Relaxed crystal structures

CsPbIBr2 (P4/mbm), relaxed in r2SCAN+rVV10:
{"group": "P4/mbm", "cell": {"a": 8.078, "c": 6.367}, "sites": [["Cs", "2c", 0, 0.5, 0.5], ["Pb", "2a", 0, 0, 0], ["I", "2b", 0, 0, 0.5], ["Br", "4g", 0.175, 0.675, 0]]}

CsPbIBr2 (Pnma), relaxed in r2SCAN+rVV10:
{"group": "Pnma", "cell": {"a": 9.944, "b": 4.619, "c": 17.21}, "sites": [["Cs", "4c", 0.4089, 0.25, 0.6579], ["Pb", "4c", 0.1558, 0.25, 0.4384], ["I", "4c", 0.3044, 0.25, 0.2831], ["Br", "4c", 0.1697, 0.25, -0.0016], ["Br", "4c", 0.0293, 0.25, 0.6111]]}

CsCdBr3 (Pnma), relaxed in r2SCAN+rVV10:
{"group": "Pnma", "cell": {"a": 9.675, "b": 4.222, "c": 16.237}, "sites": [["Cs", "4c", 0.428, 0.25, 0.6714], ["Cd", "4c", 0.1592, 0.25, 0.4447], ["Br", "4c", 0.2775, 0.25, 0.2968], ["Br", "4c", 0.1754, 0.25, 0.001], ["Br", "4c", 0.0294, 0.25, 0.599]]}

CsCaBr3 (Pnma), relaxed in r2SCAN+rVV10:
{"group": "Pnma", "cell": {"a": 9.74, "b": 4.369, "c": 16.471}, "sites": [["Cs", "4c", 0.4233, 0.25, 0.6727], ["Ca", "4c", 0.1627, 0.25, 0.4415], ["Br", "4c", 0.2898, 0.25, 0.2896], ["Br", "4c", 0.1705, 0.25, 0.0015], ["Br", "4c", 0.0275, 0.25, 0.6016]]}

CsPbIBr2 (P4/mbm), relaxed in r2SCAN:
{"group": "P4/mbm", "cell": {"a": 8.179, "c": 6.418}, "sites": [["Cs", "2c", 0, 0.5, 0.5], ["Pb", "2a", 0, 0, 0], ["I", "2b", 0, 0, 0.5], ["Br", "4g", 0.1789, 0.6789, 0]]}

CsPbIBr2 (Pnma), relaxed in r2SCAN:
{"group": "Pnma", "cell": {"a": 10.105, "b": 4.656, "c": 17.613}, "sites": [["Cs", "4c", 0.4085, 0.25, 0.6571], ["Pb", "4c", 0.157, 0.25, 0.4384], ["I", "4c", 0.3018, 0.25, 0.2848], ["Br", "4c", 0.1711, 0.25, -0.0025], ["Br", "4c", 0.0281, 0.25, 0.6065]]}

CsIn2Br3 (Pmc21), relaxed in r2SCAN+rVV10:
{"group": "Pmc2_1", "cell": {"a": 4.408, "b": 11.27, "c": 8.726}, "sites": [["Cs", "2a", 0, 0.1142, 0], ["In", "2a", 0, 0.2809, 0.4684], ["In", "2b", 0.5, 0.4888, 0.3757], ["Br", "2a", 0, 0.4205, 0.1075], ["Br", "2b", 0.5, 0.1041, 0.3298], ["Br", "2b", 0.5, 0.2785, 0.7478]]}

CsIn2Br3 (Cmcm), relaxed in r2SCAN+rVV10:
{"group": "Cmcm", "cell": {"a": 4.425, "b": 37.277, "c": 5.23}, "sites": [["Cs", "4c", 0, 0.2997, 0.25], ["In", "4c", 0, 0.6226, 0.25], ["In", "4c", 0, 0.9654, 0.25], ["Br", "4c", 0, 0.2034, 0.25], ["Br", "4c", 0, 0.5439, 0.25], ["Br", "4c", 0, 0.8858, 0.25]]}

CsAsBr4 (P-1), relaxed in r2SCAN+rVV10:
{"group": "P-1", "cell": {"a": 7.733, "b": 10.036, "c": 6.646, "alpha": 69.68, "beta": 104.62, "gamma": 67.16}, "sites": [["Cs", "2i", 0.2878, 0.3858, 0.824], ["As", "2i", 0.0109, 0.1167, 0.1948], ["Br", "2i", 0.224, 0.2089, 0.3737], ["Br", "2i", 0.7671, 0.3969, 0.8156], ["Br", "2i", 0.7439, 0.2059, 0.3874], ["Br", "2i", 0.2499, 0.0084, 0.0064]]}
